Relaxed surfaces of TaTe4 (P4/ncc)

Miller indices refer to the conventional cell with roughly a = 9.3 Å, c = 20.9 Å. A slab's termination, or an adsorbate's site, needn't be the most stable one. Unless it was free, the lattice is the bulk crystal's, which may come from another functional.

A (110) slab with Te16 beyond the crystal's formula (24 Ta and 112 Te atoms), relaxed in r2SCAN+rVV10:
136
Lattice="13.1124 0 0 0 20.6611 0 0 0 30.2603" pbc="T T F"
Te 0.57 2.947 7.409
Te 5.986 7.384 7.409
Te 12.543 13.277 7.409
Te 7.126 17.714 7.409
Te 12.494 0.53 7.481
Te 7.175 9.801 7.481
Te 0.619 10.86 7.481
Te 5.938 20.131 7.481
Te 5.833 3.396 9.626
Te 0.723 6.935 9.626
Te 7.279 13.726 9.626
Te 12.389 17.265 9.626
Te 7.543 0.027 9.756
Te 12.126 10.303 9.756
Te 5.569 10.358 9.756
Te 0.987 20.634 9.756
Te 12.239 3.424 9.905
Te 7.429 6.907 9.905
Te 0.873 13.754 9.905
Te 5.683 17.237 9.905
Te 8.546 3.416 10.683
Te 11.122 6.914 10.683
Te 4.566 13.747 10.683
Te 1.99 17.245 10.683
Te 4.394 0.036 10.898
Te 2.162 10.295 10.898
Te 8.718 10.366 10.898
Te 10.951 20.625 10.898
Te 2.116 3.445 11.054
Te 4.44 6.885 11.054
Te 10.997 13.776 11.054
Te 8.672 17.216 11.054
Ta 0.018 1.489 11.903
Ta 6.525 1.728 11.874
Ta 6.493 4.927 11.892
Ta 0.063 5.404 11.892
Ta 0.031 8.603 11.874
Ta 6.538 8.842 11.903
Ta 13.094 11.82 11.903
Ta 6.587 12.059 11.874
Ta 6.619 15.257 11.892
Ta 13.049 15.734 11.892
Ta 13.081 18.933 11.874
Ta 6.574 19.172 11.903
Te 11.027 3.477 12.633
Te 8.642 6.853 12.633
Te 2.086 13.808 12.633
Te 4.471 17.184 12.633
Te 8.751 0.087 12.817
Te 10.917 10.244 12.817
Te 4.361 10.417 12.817
Te 2.195 20.574 12.817
Te 4.367 3.384 12.922
Te 2.189 6.947 12.922
Te 8.745 13.714 12.922
Te 10.923 17.277 12.922
Te 0.904 3.424 13.924
Te 5.652 6.907 13.924
Te 12.208 13.755 13.924
Te 7.46 17.237 13.924
Te 5.589 0.029 14.039
Te 7.514 3.405 14.029
Te 12.155 6.925 14.029
Te 0.968 10.302 14.039
Te 7.524 10.359 14.039
Te 5.598 13.736 14.029
Te 0.958 17.256 14.029
Te 12.145 20.632 14.039
Te 0.968 0.029 16.221
Te 12.155 3.405 16.231
Te 7.514 6.925 16.231
Te 5.589 10.302 16.221
Te 12.145 10.359 16.221
Te 0.958 13.736 16.231
Te 5.598 17.256 16.231
Te 7.524 20.632 16.221
Te 5.652 3.424 16.337
Te 0.904 6.907 16.337
Te 7.46 13.755 16.337
Te 12.208 17.237 16.337
Te 2.189 3.384 17.338
Te 4.367 6.947 17.338
Te 10.923 13.714 17.338
Te 8.745 17.277 17.338
Te 10.917 0.087 17.443
Te 8.751 10.244 17.443
Te 2.195 10.417 17.443
Te 4.361 20.574 17.443
Te 8.642 3.477 17.627
Te 11.027 6.853 17.627
Te 4.471 13.808 17.627
Te 2.086 17.184 17.627
Ta 6.538 1.489 18.358
Ta 0.031 1.728 18.386
Ta 0.063 4.927 18.369
Ta 6.493 5.404 18.369
Ta 6.525 8.603 18.386
Ta 0.018 8.842 18.358
Ta 6.574 11.82 18.358
Ta 13.081 12.059 18.386
Ta 13.049 15.257 18.369
Ta 6.619 15.734 18.369
Ta 6.587 18.933 18.386
Ta 13.094 19.172 18.358
Te 4.44 3.445 19.206
Te 2.116 6.885 19.206
Te 8.672 13.776 19.206
Te 10.997 17.216 19.206
Te 2.162 0.036 19.362
Te 4.394 10.295 19.362
Te 10.951 10.366 19.362
Te 8.718 20.625 19.362
Te 11.122 3.416 19.577
Te 8.546 6.914 19.577
Te 1.99 13.747 19.577
Te 4.566 17.245 19.577
Te 7.429 3.424 20.355
Te 12.239 6.907 20.355
Te 5.683 13.754 20.355
Te 0.873 17.237 20.355
Te 12.126 0.027 20.505
Te 7.543 10.303 20.505
Te 0.987 10.358 20.505
Te 5.569 20.634 20.505
Te 0.723 3.396 20.635
Te 5.833 6.935 20.635
Te 12.389 13.726 20.635
Te 7.279 17.265 20.635
Te 7.175 0.53 22.779
Te 12.494 9.801 22.779
Te 5.938 10.86 22.779
Te 0.619 20.131 22.779
Te 5.986 2.947 22.851
Te 0.57 7.384 22.851
Te 7.126 13.277 22.851
Te 12.543 17.714 22.851

A (110) slab with Te20 beyond the crystal's formula (24 Ta and 116 Te atoms), relaxed in r2SCAN+rVV10:
140
Lattice="13.1124 0 0 0 20.6611 0 0 0 33.0241" pbc="T T F"
Te 12.084 5.118 7.539
Te 7.585 5.213 7.539
Te 5.992 14.28 8.79
Te 0.565 16.712 8.79
Te 12.669 14.215 8.868
Te 6.999 16.776 8.868
Te 7.579 2.861 8.991
Te 0.711 3.62 8.952
Te 5.845 6.711 8.952
Te 12.09 7.47 8.991
Te 12.483 10.451 10.939
Te 7.185 20.54 10.939
Te 0.616 0.069 10.96
Te 5.94 10.262 10.96
Te 12.016 3.4 11.115
Te 7.653 6.931 11.115
Te 5.789 3.437 11.217
Te 0.767 6.893 11.217
Te 1.131 13.747 11.177
Te 5.425 17.244 11.177
Te 7.388 13.812 11.275
Te 12.281 17.18 11.275
Te 10.963 0.039 12.161
Te 2.136 3.375 12.204
Te 4.421 6.956 12.204
Te 8.706 10.292 12.161
Te 2.17 10.385 12.178
Te 10.952 13.7 12.234
Te 8.717 17.292 12.234
Te 4.386 20.607 12.178
Te 8.616 3.412 12.456
Te 11.052 6.918 12.456
Te 4.542 13.747 12.46
Te 2.014 17.245 12.46
Ta 6.593 1.378 13.204
Ta 13.099 1.728 13.233
Ta 13.091 4.858 13.244
Ta 6.578 5.473 13.244
Ta 6.569 8.602 13.233
Ta 13.076 8.952 13.204
Ta 6.536 11.731 13.247
Ta 0.02 19.261 13.247
Ta 0.004 12.063 13.253
Ta 13.109 15.196 13.28
Ta 6.56 15.795 13.28
Ta 6.552 18.928 13.253
Te 4.546 3.427 13.985
Te 2.01 6.903 13.985
Te 8.602 13.74 14.067
Te 11.067 17.251 14.067
Te 2.204 0.077 14.19
Te 4.352 10.253 14.19
Te 10.907 10.406 14.187
Te 8.762 20.585 14.187
Te 10.93 3.375 14.278
Te 8.738 6.955 14.278
Te 2.181 13.71 14.287
Te 4.375 17.282 14.287
Te 7.33 3.437 15.246
Te 12.339 6.894 15.246
Te 5.773 13.765 15.296
Te 0.784 17.226 15.296
Te 12.142 0.062 15.433
Te 1.027 3.389 15.382
Te 5.529 6.941 15.382
Te 7.526 10.269 15.433
Te 0.968 10.381 15.429
Te 12.066 13.71 15.402
Te 7.603 17.281 15.402
Te 5.588 20.611 15.429
Te 7.524 0.051 17.596
Te 5.509 3.38 17.622
Te 1.047 6.951 17.622
Te 12.144 10.28 17.596
Te 5.586 10.393 17.591
Te 7.583 13.72 17.642
Te 12.085 17.272 17.642
Te 0.97 20.599 17.591
Te 12.329 3.435 17.728
Te 7.34 6.896 17.728
Te 0.773 13.768 17.778
Te 5.783 17.224 17.778
Te 8.737 3.379 18.737
Te 10.931 6.951 18.737
Te 4.374 13.706 18.746
Te 2.182 17.286 18.746
Te 4.351 0.076 18.837
Te 2.206 10.255 18.837
Te 8.76 10.408 18.834
Te 10.909 20.584 18.834
Te 2.046 3.41 18.957
Te 4.51 6.921 18.957
Te 11.102 13.758 19.039
Te 8.566 17.234 19.039
Ta 6.552 4.866 19.744
Ta 0.004 5.465 19.744
Ta 13.093 1.4 19.777
Ta 6.561 1.733 19.771
Ta 13.108 8.598 19.771
Ta 6.576 8.93 19.777
Ta 0.037 11.709 19.82
Ta 6.543 12.059 19.791
Ta 6.535 15.189 19.78
Ta 0.022 15.803 19.78
Ta 0.013 18.933 19.791
Ta 6.52 19.283 19.82
Te 11.099 3.416 20.564
Te 8.57 6.914 20.564
Te 2.06 13.743 20.568
Te 4.496 17.249 20.568
Te 8.726 0.054 20.846
Te 4.396 3.369 20.79
Te 2.16 6.961 20.79
Te 10.942 10.276 20.846
Te 8.692 13.706 20.82
Te 10.977 17.286 20.82
Te 4.407 10.37 20.863
Te 2.149 20.622 20.863
Te 0.832 3.481 21.749
Te 5.725 6.849 21.749
Te 7.688 3.417 21.847
Te 11.981 6.914 21.847
Te 12.345 13.768 21.807
Te 7.323 17.224 21.807
Te 5.46 13.73 21.91
Te 1.096 17.261 21.91
Te 5.927 0.121 22.085
Te 0.629 10.21 22.085
Te 7.172 10.399 22.064
Te 12.496 20.592 22.064
Te 1.022 13.191 24.033
Te 5.534 17.8 24.033
Te 7.268 13.95 24.072
Te 12.401 17.041 24.072
Te 6.113 3.885 24.156
Te 12.548 3.949 24.234
Te 0.443 6.446 24.156
Te 7.121 6.381 24.234
Te 5.528 15.448 25.485
Te 1.029 15.543 25.485

A (110) slab with Te24 beyond the crystal's formula (24 Ta and 120 Te atoms), relaxed in r2SCAN+rVV10:
144
Lattice="13.1124 0 0 0 20.6611 0 0 0 33.0241" pbc="T T F"
Te 12.207 15.534 7.539
Te 1.127 5.236 7.594
Te 5.123 5.07 7.714
Te 6.141 7.669 8.568
Te 6.95 3.402 8.771
Te 6.328 14.168 8.789
Te 7.216 16.718 8.819
Te 12.389 6.697 8.927
Te 1.088 2.881 9.037
Te 0.8 17.006 9.026
Te 7.571 10.307 9.064
Te 12.03 13.249 9.083
Te 7.172 0.074 10.946
Te 12.386 10.262 10.987
Te 5.634 10.471 11.045
Te 0.643 20.561 10.958
Te 5.44 3.383 11.146
Te 1.055 6.939 11.115
Te 7.35 6.968 11.093
Te 12.054 17.249 11.141
Te 12.347 3.441 11.223
Te 7.751 13.725 11.193
Te 5.749 17.172 11.244
Te 0.772 13.788 11.278
Te 2.028 10.298 12.086
Te 4.409 0.034 12.164
Te 8.687 3.367 12.156
Te 10.949 6.952 12.187
Te 4.442 13.734 12.227
Te 10.957 20.609 12.169
Te 8.83 10.391 12.261
Te 2.159 17.292 12.253
Te 4.622 6.913 12.356
Te 2.067 3.426 12.463
Te 11.048 13.773 12.525
Te 8.595 17.253 12.455
Ta 0.036 1.395 13.217
Ta 6.551 1.722 13.234
Ta 6.569 4.858 13.23
Ta 0.005 5.477 13.248
Ta 13.076 8.604 13.243
Ta 6.583 8.951 13.214
Ta 6.592 19.265 13.231
Ta 13.052 11.755 13.259
Ta 6.596 12.072 13.27
Ta 6.583 15.201 13.278
Ta 13.108 15.817 13.3
Ta 13.11 18.941 13.26
Te 11.067 3.431 13.965
Te 8.566 6.886 13.967
Te 2.049 13.764 14.02
Te 4.364 10.398 14.085
Te 4.553 17.247 14.062
Te 8.769 0.08 14.183
Te 2.194 6.975 14.195
Te 2.212 20.592 14.193
Te 4.397 3.398 14.278
Te 10.903 10.264 14.282
Te 8.732 13.729 14.348
Te 10.927 17.305 14.289
Te 0.788 3.446 15.232
Te 5.802 6.912 15.243
Te 12.332 13.788 15.3
Te 7.332 17.235 15.3
Te 5.592 0.059 15.425
Te 7.593 3.394 15.369
Te 12.06 6.926 15.377
Te 0.956 10.268 15.419
Te 7.551 10.385 15.435
Te 5.517 13.704 15.412
Te 1.034 17.294 15.423
Te 12.142 20.622 15.435
Te 0.97 0.039 17.589
Te 12.079 3.367 17.601
Te 7.595 6.957 17.612
Te 5.562 10.276 17.589
Te 12.157 10.393 17.605
Te 1.052 13.735 17.647
Te 7.521 20.602 17.599
Te 5.781 3.426 17.724
Te 0.781 6.873 17.724
Te 5.519 17.267 17.655
Te 7.31 13.749 17.781
Te 12.325 17.215 17.792
Te 2.185 3.356 18.735
Te 4.38 6.932 18.676
Te 2.21 10.397 18.742
Te 8.716 17.263 18.746
Te 10.901 0.069 18.832
Te 10.918 13.686 18.829
Te 4.343 20.581 18.841
Te 8.749 10.263 18.939
Te 8.559 3.414 18.962
Te 11.063 6.898 19.004
Te 4.547 13.775 19.057
Te 2.046 17.231 19.059
Ta 0.005 4.844 19.724
Ta 6.529 5.46 19.746
Ta 6.52 1.396 19.793
Ta 0.002 1.72 19.764
Ta 6.516 8.589 19.754
Ta 0.061 8.906 19.765
Ta 6.529 11.71 19.81
Ta 0.037 12.058 19.781
Ta 13.107 15.185 19.777
Ta 6.543 15.803 19.794
Ta 6.561 18.94 19.79
Ta 13.076 19.266 19.807
Te 2.065 6.888 20.499
Te 4.518 3.408 20.569
Te 11.045 17.235 20.561
Te 8.491 13.748 20.668
Te 10.953 3.369 20.771
Te 8.671 6.927 20.797
Te 4.282 10.27 20.763
Te 2.164 13.709 20.837
Te 2.155 0.052 20.855
Te 11.084 10.363 20.938
Te 4.425 17.294 20.868
Te 8.704 20.627 20.86
Te 12.341 6.873 21.746
Te 7.364 3.489 21.78
Te 5.361 6.936 21.831
Te 0.765 17.22 21.802
Te 1.059 3.412 21.883
Te 5.762 13.693 21.931
Te 12.057 13.722 21.909
Te 7.673 17.278 21.878
Te 7.478 10.19 21.979
Te 0.726 10.399 22.037
Te 12.47 0.1 22.066
Te 5.941 20.587 22.078
Te 1.082 7.412 23.941
Te 12.312 3.655 23.998
Te 5.542 10.354 23.96
Te 12.025 17.78 23.987
Te 0.724 13.964 24.097
Te 5.897 3.943 24.205
Te 6.784 6.493 24.235
Te 6.163 17.259 24.254
Te 6.971 12.992 24.456
Te 7.989 15.591 25.31
Te 11.986 15.425 25.43
Te 0.905 5.127 25.485

A (110) slab with C added as an adsorbate (1 C, 24 Ta and 96 Te atoms), relaxed in RPBE with the first 72 atoms held:
121
Lattice="13.4447 0 0 0 21.1707 0 0 0 26.0054" pbc="T T F"
Te 0.553 0.058 6.153
Te 12.63 3.52 6.197
Te 7.537 7.065 6.197
Te 6.169 10.528 6.153
Te 12.891 10.643 6.153
Te 0.815 14.105 6.197
Te 5.907 17.651 6.197
Te 7.276 21.113 6.153
Te 5.894 3.505 6.608
Te 0.829 7.08 6.608
Te 7.551 14.091 6.608
Te 12.616 17.665 6.608
Te 1.888 3.473 7.106
Te 4.834 7.112 7.106
Te 11.556 14.058 7.106
Te 8.611 17.697 7.106
Te 11.277 0.056 7.365
Te 8.89 10.529 7.365
Te 2.168 10.641 7.365
Te 4.555 21.115 7.365
Te 8.902 3.496 7.739
Te 11.265 7.089 7.739
Te 4.542 14.081 7.739
Te 2.18 17.675 7.739
Ta 13.395 1.778 8.43
Ta 6.772 8.807 8.43
Ta 0.05 12.364 8.43
Ta 6.673 19.392 8.43
Ta 6.764 1.42 8.489
Ta 13.363 5.005 8.496
Ta 6.804 5.58 8.496
Ta 13.403 9.166 8.489
Ta 6.68 12.005 8.489
Ta 0.081 15.591 8.496
Ta 6.641 16.165 8.496
Ta 0.042 19.751 8.489
Te 4.539 3.541 8.983
Te 2.183 7.045 8.983
Te 8.905 14.126 8.983
Te 11.262 17.63 8.983
Te 2.215 0.148 9.364
Te 4.507 10.437 9.364
Te 11.229 10.734 9.364
Te 8.938 21.022 9.364
Te 11.265 3.434 9.557
Te 8.902 7.151 9.557
Te 2.18 14.019 9.557
Te 4.542 17.737 9.557
Te 7.609 3.491 10.448
Te 12.558 7.095 10.448
Te 5.835 14.076 10.448
Te 0.887 17.68 10.448
Te 0.983 3.479 10.61
Te 5.739 7.106 10.61
Te 12.461 14.064 10.61
Te 7.706 17.692 10.61
Te 12.451 0.044 10.659
Te 7.716 10.541 10.659
Te 0.993 10.63 10.659
Te 5.729 21.126 10.659
Te 7.716 0.044 12.847
Te 12.451 10.541 12.847
Te 5.729 10.63 12.847
Te 0.993 21.126 12.847
Te 5.739 3.479 12.895
Te 0.983 7.106 12.895
Te 7.706 14.064 12.895
Te 12.461 17.692 12.895
Te 12.558 3.491 13.058
Te 7.609 7.095 13.058
Te 0.887 14.076 13.058
Te 5.835 17.68 13.058
Te 8.96 3.539 13.948
Te 11.272 7.14 13.958
Te 4.545 14.014 13.951
Te 2.164 17.752 13.962
Te 2.225 10.432 14.143
Te 8.938 10.725 14.136
Te 11.219 21.024 14.112
Te 4.457 0.069 14.368
Te 8.972 17.615 14.446
Te 2.203 3.53 14.496
Te 4.534 7.041 14.526
Te 11.253 14.12 14.496
Ta 6.813 1.732 14.949
Ta 13.386 1.441 15.021
Ta 6.853 5.077 15.011
Ta 13.372 5.582 15.014
Ta 6.764 9.152 15.023
Ta 0.047 12.002 15.013
Ta 6.655 15.579 14.998
Ta 0.078 16.16 15.007
Ta 13.399 8.806 15.08
Ta 6.675 12.353 15.075
Ta 0.014 19.394 15.104
Ta 6.721 19.652 15.122
Te 11.297 3.51 15.804
Te 8.927 7.111 15.811
Te 2.181 14.08 15.775
Te 4.546 17.625 15.781
Te 8.991 0.076 16.057
C 5.899 0.334 16.122
Te 11.277 10.527 16.137
Te 4.559 10.634 16.148
Te 4.903 3.479 16.334
Te 1.995 21.111 16.33
Te 1.885 7.116 16.415
Te 8.622 14.029 16.388
Te 11.543 17.677 16.397
Te 0.866 3.513 16.887
Te 5.893 7.086 16.914
Te 12.601 14.081 16.879
Te 7.682 17.578 16.869
Te 7.565 3.412 17.281
Te 12.633 7.066 17.32
Te 5.922 14.103 17.312
Te 0.78 17.631 17.332
Te 0.557 10.534 17.356
Te 7.284 10.635 17.357
Te 12.792 21.135 17.382
Te 5.814 20.488 17.906

A (110) slab (24 Ta and 96 Te atoms), relaxed in RPBE with the first 72 atoms held:
120
Lattice="13.4447 0 0 0 21.1707 0 0 0 26.0054" pbc="T T F"
Te 0.553 0.058 6.153
Te 12.63 3.52 6.197
Te 7.537 7.065 6.197
Te 6.169 10.528 6.153
Te 12.891 10.643 6.153
Te 0.815 14.105 6.197
Te 5.907 17.651 6.197
Te 7.276 21.113 6.153
Te 5.894 3.505 6.608
Te 0.829 7.08 6.608
Te 7.551 14.091 6.608
Te 12.616 17.665 6.608
Te 1.888 3.473 7.106
Te 4.834 7.112 7.106
Te 11.556 14.058 7.106
Te 8.611 17.697 7.106
Te 11.277 0.056 7.365
Te 8.89 10.529 7.365
Te 2.168 10.641 7.365
Te 4.555 21.115 7.365
Te 8.902 3.496 7.739
Te 11.265 7.089 7.739
Te 4.542 14.081 7.739
Te 2.18 17.675 7.739
Ta 13.395 1.778 8.43
Ta 6.772 8.807 8.43
Ta 0.05 12.364 8.43
Ta 6.673 19.392 8.43
Ta 6.764 1.42 8.489
Ta 13.363 5.005 8.496
Ta 6.804 5.58 8.496
Ta 13.403 9.166 8.489
Ta 6.68 12.005 8.489
Ta 0.081 15.591 8.496
Ta 6.641 16.165 8.496
Ta 0.042 19.751 8.489
Te 4.539 3.541 8.983
Te 2.183 7.045 8.983
Te 8.905 14.126 8.983
Te 11.262 17.63 8.983
Te 2.215 0.148 9.364
Te 4.507 10.437 9.364
Te 11.229 10.734 9.364
Te 8.938 21.022 9.364
Te 11.265 3.434 9.557
Te 8.902 7.151 9.557
Te 2.18 14.019 9.557
Te 4.542 17.737 9.557
Te 7.609 3.491 10.448
Te 12.558 7.095 10.448
Te 5.835 14.076 10.448
Te 0.887 17.68 10.448
Te 0.983 3.479 10.61
Te 5.739 7.106 10.61
Te 12.461 14.064 10.61
Te 7.706 17.692 10.61
Te 12.451 0.044 10.659
Te 7.716 10.541 10.659
Te 0.993 10.63 10.659
Te 5.729 21.126 10.659
Te 7.716 0.044 12.847
Te 12.451 10.541 12.847
Te 5.729 10.63 12.847
Te 0.993 21.126 12.847
Te 5.739 3.479 12.895
Te 0.983 7.106 12.895
Te 7.706 14.064 12.895
Te 12.461 17.692 12.895
Te 12.558 3.491 13.058
Te 7.609 7.095 13.058
Te 0.887 14.076 13.058
Te 5.835 17.68 13.058
Te 8.902 3.434 13.948
Te 11.264 7.151 13.949
Te 4.541 14.02 13.949
Te 2.179 17.734 13.948
Te 4.504 0.15 14.139
Te 2.215 10.438 14.14
Te 8.937 10.734 14.14
Te 11.229 21.022 14.139
Te 2.178 3.541 14.518
Te 4.54 7.045 14.521
Te 11.263 14.126 14.519
Te 8.901 17.631 14.519
Ta 13.402 1.419 15.016
Ta 6.805 5.008 15.008
Ta 13.362 5.58 15.009
Ta 6.763 9.167 15.018
Ta 0.041 12.005 15.017
Ta 6.639 15.591 15.008
Ta 0.08 16.163 15.009
Ta 6.678 19.754 15.015
Ta 6.772 1.78 15.074
Ta 13.394 8.808 15.075
Ta 6.671 12.363 15.076
Ta 0.05 19.393 15.075
Te 11.266 3.495 15.769
Te 8.902 7.092 15.769
Te 2.178 14.08 15.77
Te 4.54 17.676 15.767
Te 8.889 0.056 16.14
Te 11.276 10.531 16.142
Te 4.553 10.641 16.142
Te 2.167 21.115 16.14
Te 4.835 3.476 16.398
Te 1.885 7.113 16.399
Te 8.607 14.059 16.399
Te 11.557 17.697 16.397
Te 0.832 3.505 16.896
Te 5.888 7.081 16.898
Te 12.61 14.09 16.898
Te 7.551 17.669 16.895
Te 7.538 3.522 17.309
Te 12.628 7.066 17.309
Te 5.905 14.106 17.308
Te 0.814 17.651 17.308
Te 6.17 0.065 17.35
Te 0.552 10.528 17.354
Te 7.275 10.643 17.355
Te 12.889 21.114 17.353

A (110) slab with CO added as an adsorbate (1 C, 1 O, 24 Ta and 96 Te atoms), relaxed in RPBE with the first 72 atoms held:
122
Lattice="13.4447 0 0 0 21.1707 0 0 0 26.0054" pbc="T T F"
Te 0.553 0.058 6.153
Te 12.63 3.52 6.197
Te 7.537 7.065 6.197
Te 6.169 10.528 6.153
Te 12.891 10.643 6.153
Te 0.815 14.105 6.197
Te 5.907 17.651 6.197
Te 7.276 21.113 6.153
Te 5.894 3.505 6.608
Te 0.829 7.08 6.608
Te 7.551 14.091 6.608
Te 12.616 17.665 6.608
Te 1.888 3.473 7.106
Te 4.834 7.112 7.106
Te 11.556 14.058 7.106
Te 8.611 17.697 7.106
Te 11.277 0.056 7.365
Te 8.89 10.529 7.365
Te 2.168 10.641 7.365
Te 4.555 21.115 7.365
Te 8.902 3.496 7.739
Te 11.265 7.089 7.739
Te 4.542 14.081 7.739
Te 2.18 17.675 7.739
Ta 13.395 1.778 8.43
Ta 6.772 8.807 8.43
Ta 0.05 12.364 8.43
Ta 6.673 19.392 8.43
Ta 6.764 1.42 8.489
Ta 13.363 5.005 8.496
Ta 6.804 5.58 8.496
Ta 13.403 9.166 8.489
Ta 6.68 12.005 8.489
Ta 0.081 15.591 8.496
Ta 6.641 16.165 8.496
Ta 0.042 19.751 8.489
Te 4.539 3.541 8.983
Te 2.183 7.045 8.983
Te 8.905 14.126 8.983
Te 11.262 17.63 8.983
Te 2.215 0.148 9.364
Te 4.507 10.437 9.364
Te 11.229 10.734 9.364
Te 8.938 21.022 9.364
Te 11.265 3.434 9.557
Te 8.902 7.151 9.557
Te 2.18 14.019 9.557
Te 4.542 17.737 9.557
Te 7.609 3.491 10.448
Te 12.558 7.095 10.448
Te 5.835 14.076 10.448
Te 0.887 17.68 10.448
Te 0.983 3.479 10.61
Te 5.739 7.106 10.61
Te 12.461 14.064 10.61
Te 7.706 17.692 10.61
Te 12.451 0.044 10.659
Te 7.716 10.541 10.659
Te 0.993 10.63 10.659
Te 5.729 21.126 10.659
Te 7.716 0.044 12.847
Te 12.451 10.541 12.847
Te 5.729 10.63 12.847
Te 0.993 21.126 12.847
Te 5.739 3.479 12.895
Te 0.983 7.106 12.895
Te 7.706 14.064 12.895
Te 12.461 17.692 12.895
Te 12.558 3.491 13.058
Te 7.609 7.095 13.058
Te 0.887 14.076 13.058
Te 5.835 17.68 13.058
Te 8.903 3.435 13.949
Te 11.264 7.15 13.949
Te 4.542 14.021 13.949
Te 2.18 17.735 13.949
Te 4.507 0.149 14.141
Te 2.216 10.437 14.14
Te 8.938 10.734 14.141
Te 11.229 21.022 14.141
Te 2.181 3.54 14.52
Te 4.543 7.045 14.52
Te 11.264 14.126 14.52
Te 8.903 17.63 14.52
Ta 13.403 1.419 15.017
Ta 6.804 5.006 15.009
Ta 13.363 5.579 15.009
Ta 6.765 9.166 15.017
Ta 0.042 12.004 15.017
Ta 6.64 15.592 15.009
Ta 0.082 16.164 15.009
Ta 6.68 19.752 15.017
Ta 6.773 1.778 15.075
Ta 13.394 8.808 15.075
Ta 6.672 12.363 15.075
Ta 0.051 19.393 15.075
Te 11.265 3.494 15.769
Te 8.901 7.091 15.769
Te 2.18 14.08 15.769
Te 4.543 17.676 15.769
Te 8.89 0.055 16.142
Te 11.277 10.53 16.142
Te 4.555 10.64 16.142
Te 2.168 21.116 16.142
Te 4.836 3.473 16.399
Te 1.887 7.112 16.396
Te 8.608 14.058 16.399
Te 11.559 17.698 16.399
Te 0.832 3.505 16.897
Te 5.89 7.081 16.898
Te 12.612 14.09 16.898
Te 7.555 17.666 16.897
Te 7.538 3.52 17.309
Te 12.63 7.065 17.309
Te 5.906 14.106 17.309
Te 0.816 17.65 17.309
Te 6.168 0.058 17.354
Te 0.554 10.528 17.354
Te 7.276 10.643 17.354
Te 12.891 21.113 17.354
O 3.342 7.615 20.887
C 2.337 7.761 21.404
